Relaxed structures: I41/a BaMoO4(001) on I-4 Cu2ZnSnS4(100)

2 cells of BaMoO4(001) on 1 of Cu2ZnSnS4(100), with [100] along [010]; the film is strained by −3.4% and −3.6% in the plane and +3.9% along its normal. The learned potential PET-MAD placed the film on the substrate, for up to three pairs of terminations. DFT then relaxed up to 6 Å on each side of the interface, with the rest of the substrate held and the rest of the film rigid, and the same atoms of each slab alone.

The interface (12 Ba, 18 Cu, 12 Mo, 48 O, 36 S, 9 Sn and 9 Zn atoms), relaxed in r2SCAN+rVV10:
144
Lattice="5.3958 0 0 0 10.7689 0 0 0 57.6" pbc="T T F"
S 1.429 9.623 6.526
S 3.938 6.584 6.591
Sn 2.661 8.156 7.84
Cu 0.255 10.191 8.233
Zn 5.148 5.97 8.291
Cu 2.686 2.675 9.058
S 1.24 1.166 9.384
S 4.138 4.163 9.436
S 1.423 6.748 9.534
S 4.058 9.38 9.515
Cu 2.729 5.372 10.811
Cu 0.019 8.05 10.795
Zn 2.709 10.719 10.809
Sn 0.029 2.676 10.899
S 4.102 6.687 12.111
S 1.262 9.462 12.149
S 1.463 4.11 12.245
S 3.975 1.28 12.274
Cu 0 0 13.537
Cu 2.698 2.692 13.537
Zn 0 5.385 13.537
Sn 2.698 8.077 13.537
S 1.393 1.3 14.808
S 3.968 4.085 14.842
S 4.125 9.469 14.93
S 1.305 6.684 14.965
Zn 2.698 0 16.235
Sn 0 2.692 16.235
Cu 2.698 5.385 16.235
Cu 0 8.077 16.235
S 4.091 6.684 17.506
S 1.27 9.469 17.54
S 1.428 4.085 17.628
S 4.003 1.3 17.663
Cu 0 0 18.933
Cu 2.698 2.692 18.933
Zn 0 5.385 18.933
Sn 2.698 8.077 18.933
S 1.393 1.3 20.203
S 3.968 4.085 20.238
S 4.125 9.469 20.326
S 1.305 6.684 20.361
Zn 2.698 0 21.631
Sn 0 2.692 21.631
Cu 2.698 5.385 21.631
Cu 0 8.077 21.631
S 4.091 6.684 22.901
S 1.27 9.469 22.936
S 1.428 4.085 23.024
S 4.003 1.3 23.058
Cu 0 0 24.329
Cu 2.698 2.692 24.329
Zn 0 5.385 24.329
Sn 2.698 8.077 24.329
S 1.415 1.26 25.601
S 3.944 4.112 25.622
S 4.13 9.48 25.723
S 1.295 6.686 25.757
Sn 5.353 2.651 26.952
Cu 0.009 8.094 27.05
Cu 2.662 5.362 27.053
Zn 2.7 10.743 27.091
S 3.996 6.781 28.27
S 1.419 3.956 28.378
S 1.366 9.363 28.382
S 4 1.345 28.498
Zn 0.322 5.771 29.228
Cu 5.136 10.395 29.398
Cu 2.625 2.622 29.715
Sn 2.788 8.122 30.028
S 1.62 6.256 30.949
S 3.897 9.884 31.14
O 2.503 2.672 31.607
O 4.122 6.981 32.935
O 5.062 2.43 32.966
O 1.743 8.552 32.983
Mo 3.315 2.573 33.184
Ba 0.43 5.16 33.721
Ba 0.378 10.626 33.663
Mo 3.017 7.863 33.969
O 2.713 1.2 34.133
O 3.121 4.098 34.074
O 3.858 9.174 34.837
O 2.211 6.712 35.06
O 5.169 1.178 35.943
O 0.899 3.821 35.992
O 5.042 6.576 35.955
O 1.003 9.223 36.031
Mo 0.357 2.469 36.99
Ba 3.05 5.148 36.97
Mo 0.361 7.856 36.958
Ba 3.095 10.551 36.957
O 1.656 1.822 37.984
O 4.441 3.074 37.986
O 1.656 7.206 37.984
O 4.441 8.458 37.986
O 4.441 0.384 39.237
O 1.657 4.515 39.236
O 4.441 5.769 39.237
O 1.657 9.899 39.236
Ba 3.048 2.449 40.251
Mo 0.351 5.142 40.251
Ba 3.048 7.834 40.251
Mo 0.351 10.527 40.251
O 1.003 1.039 41.274
O 5.093 3.863 41.276
O 1.003 6.424 41.274
O 5.093 9.247 41.276
O 3.702 1.043 42.511
O 2.393 3.866 42.504
O 3.702 6.427 42.511
O 2.393 9.251 42.504
Ba 0.353 2.45 43.533
Mo 3.049 5.143 43.531
Ba 0.353 7.834 43.533
Mo 3.049 10.528 43.531
O 1.743 0.382 44.547
O 4.354 4.514 44.546
O 1.743 5.766 44.547
O 4.354 9.899 44.546
O 4.355 1.823 45.797
O 1.744 3.076 45.799
O 4.355 7.207 45.797
O 1.744 8.461 45.799
Mo 3.051 2.454 46.811
Ba 0.354 5.145 46.813
Mo 3.051 7.839 46.811
Ba 0.354 10.53 46.813
O 2.414 1.153 47.823
O 3.677 3.772 47.809
O 2.414 6.537 47.823
O 3.677 9.156 47.809
O 5.056 1.142 49.054
O 1.028 3.798 49.091
O 5.056 6.526 49.054
O 1.028 9.183 49.091
Mo 0.344 2.456 50.04
Mo 0.344 7.841 50.04
Ba 3.055 5.152 50.096
Ba 3.055 10.537 50.096
O 1.611 1.781 51.047
O 4.46 3.105 51.047
O 1.611 7.166 51.047
O 4.46 8.49 51.047

The strained slab of I41/a BaMoO4(001) alone (12 Ba, 12 Mo and 48 O atoms), relaxed in r2SCAN+rVV10:
72
Lattice="5.3958 0 0 0 10.7689 0 0 0 32" pbc="T T F"
O 4.079 1.659 6.88
O 1.56 3.003 6.915
O 4.077 7.043 6.879
O 1.557 8.383 6.915
Ba 0.394 5.265 7.807
Ba 0.395 10.648 7.808
Mo 2.928 2.501 7.895
Mo 2.926 7.885 7.894
O 3.654 3.959 8.633
O 3.651 9.345 8.63
O 2.277 1.335 9.069
O 2.279 6.719 9.069
O 5.055 1.228 10.034
O 5.055 6.612 10.034
O 0.933 3.846 10.097
O 0.933 9.23 10.097
Mo 0.362 2.477 11.069
Ba 3.078 5.147 11.082
Mo 0.362 7.862 11.069
Ba 3.077 10.532 11.082
O 1.66 1.824 12.084
O 4.445 3.076 12.086
O 1.66 7.208 12.084
O 4.445 8.46 12.086
O 4.446 0.386 13.337
O 1.661 4.517 13.336
O 4.446 5.771 13.337
O 1.661 9.902 13.336
Ba 3.052 2.451 14.352
Mo 0.356 5.144 14.351
Ba 3.052 7.836 14.352
Mo 0.356 10.529 14.351
O 1.008 1.042 15.374
O 5.097 3.865 15.376
O 1.008 6.426 15.374
O 5.097 9.249 15.376
O 3.707 1.045 16.612
O 2.398 3.868 16.604
O 3.707 6.429 16.612
O 2.398 9.253 16.604
Ba 0.357 2.452 17.633
Mo 3.053 5.145 17.631
Ba 0.357 7.836 17.633
Mo 3.053 10.53 17.631
O 1.747 0.384 18.648
O 4.358 4.516 18.646
O 1.747 5.768 18.648
O 4.358 9.901 18.646
O 4.359 1.825 19.898
O 1.748 3.079 19.899
O 4.359 7.209 19.898
O 1.748 8.463 19.899
Mo 3.056 2.457 20.911
Ba 0.359 5.147 20.913
Mo 3.056 7.841 20.911
Ba 0.359 10.532 20.913
O 2.419 1.155 21.923
O 3.681 3.774 21.91
O 2.419 6.539 21.923
O 3.681 9.158 21.91
O 5.06 1.144 23.155
O 1.032 3.8 23.191
O 5.06 6.528 23.155
O 1.032 9.185 23.191
Mo 0.348 2.458 24.141
Mo 0.348 7.843 24.141
Ba 3.06 5.154 24.197
Ba 3.06 10.539 24.197
O 1.615 1.784 25.148
O 4.464 3.108 25.147
O 1.615 7.168 25.148
O 4.464 8.492 25.147

The interface (12 Ba, 18 Cu, 12 Mo, 48 O, 36 S, 9 Sn and 9 Zn atoms), relaxed in r2SCAN+rVV10:
144
Lattice="5.3958 0 0 0 10.7689 0 0 0 57.6" pbc="T T F"
S 1.843 4.797 6.788
S 3.369 6.274 6.891
Sn 2.123 8.341 8.002
Zn 5.387 5.524 8.177
Cu 2.264 3.329 8.377
Cu 0.347 10.395 8.767
S 1.499 1.409 9.31
S 4.068 4.079 9.463
S 4.008 9.297 9.475
S 1.252 6.74 9.686
Cu 2.706 5.37 10.781
Zn 2.773 10.751 10.774
Sn 0.036 2.68 10.865
Cu 5.345 8.118 10.928
S 4.066 6.667 12.132
S 1.294 9.521 12.143
S 1.458 4.083 12.241
S 4.011 1.289 12.258
Cu 0 0 13.538
Cu 2.698 2.692 13.538
Zn 0 5.385 13.538
Sn 2.698 8.077 13.538
S 1.393 1.3 14.808
S 3.968 4.085 14.843
S 4.125 9.469 14.931
S 1.305 6.684 14.965
Zn 2.698 0 16.236
Sn 0 2.692 16.236
Cu 2.698 5.385 16.236
Cu 0 8.077 16.236
S 4.091 6.684 17.506
S 1.27 9.469 17.541
S 1.428 4.085 17.629
S 4.003 1.3 17.663
Cu 0 0 18.934
Cu 2.698 2.692 18.934
Zn 0 5.385 18.934
Sn 2.698 8.077 18.934
S 1.393 1.3 20.204
S 3.968 4.085 20.239
S 4.125 9.469 20.327
S 1.305 6.684 20.361
Zn 2.698 0 21.632
Sn 0 2.692 21.632
Cu 2.698 5.385 21.632
Cu 0 8.077 21.632
S 4.091 6.684 22.902
S 1.27 9.469 22.937
S 1.428 4.085 23.024
S 4.003 1.3 23.059
Cu 0 0 24.329
Cu 2.698 2.692 24.329
Zn 0 5.385 24.329
Sn 2.698 8.077 24.329
S 1.386 1.284 25.601
S 3.932 4.096 25.632
S 1.309 6.692 25.744
S 4.104 9.515 25.723
Sn 5.337 2.656 26.982
Cu 0.044 8.161 26.994
Cu 2.694 5.431 27.068
Zn 2.593 10.715 27.074
S 4.141 6.776 28.207
S 1.353 4.05 28.346
S 1.428 9.28 28.431
S 3.888 1.361 28.535
Cu 5.133 10.439 29.066
Cu 3.056 3.183 29.497
Zn 0.056 5.518 29.575
Sn 3.357 8.434 29.97
S 3.557 4.739 30.94
S 2.026 6.227 30.892
O 3.847 1.833 32.429
O 1.862 9.055 32.405
O 1.258 3.106 32.584
O 4.339 7.681 32.575
Ba 0.146 0.096 33.448
Mo 2.699 2.647 33.485
Ba 0.148 5.402 33.505
Mo 2.952 8.228 33.529
O 3.4 4.044 34.348
O 2.183 6.895 34.413
O 2.124 1.412 34.622
O 3.581 9.468 34.617
O 4.878 1.452 35.722
O 4.903 6.827 35.728
O 0.79 9.435 35.734
O 0.736 4.074 35.757
Mo 0.13 2.737 36.745
Ba 2.837 5.433 36.715
Mo 0.137 8.136 36.741
Ba 2.836 0.054 36.79
O 1.436 2.111 37.755
O 4.222 3.363 37.757
O 1.436 7.496 37.755
O 4.222 8.748 37.757
O 4.222 0.673 39.008
O 1.437 4.804 39.007
O 4.222 6.058 39.008
O 1.437 10.189 39.007
Mo 0.132 0.047 40.022
Ba 2.829 2.738 40.023
Mo 0.132 5.431 40.022
Ba 2.829 8.123 40.023
O 0.784 1.329 41.045
O 4.873 4.152 41.047
O 0.784 6.713 41.045
O 4.873 9.536 41.047
O 3.483 1.332 42.283
O 2.174 4.155 42.275
O 3.483 6.716 42.283
O 2.174 9.54 42.275
Mo 2.829 0.048 43.302
Ba 0.133 2.739 43.304
Mo 2.829 5.432 43.302
Ba 0.133 8.123 43.304
O 1.524 0.671 44.319
O 4.134 4.803 44.317
O 1.524 6.055 44.319
O 4.134 10.188 44.317
O 4.135 2.112 45.569
O 1.524 3.366 45.57
O 4.135 7.496 45.569
O 1.524 8.75 45.57
Ba 0.135 0.05 46.584
Mo 2.832 2.744 46.582
Ba 0.135 5.434 46.584
Mo 2.832 8.128 46.582
O 2.195 1.442 47.594
O 3.457 4.061 47.581
O 2.195 6.826 47.594
O 3.457 9.445 47.581
O 4.836 1.431 48.826
O 4.836 6.816 48.826
O 0.808 4.088 48.862
O 0.808 9.472 48.862
Mo 0.125 2.745 49.812
Mo 0.125 8.13 49.812
Ba 2.836 0.057 49.868
Ba 2.836 5.441 49.868
O 1.391 2.071 50.819
O 4.24 3.395 50.818
O 1.391 7.455 50.819
O 4.24 8.779 50.818
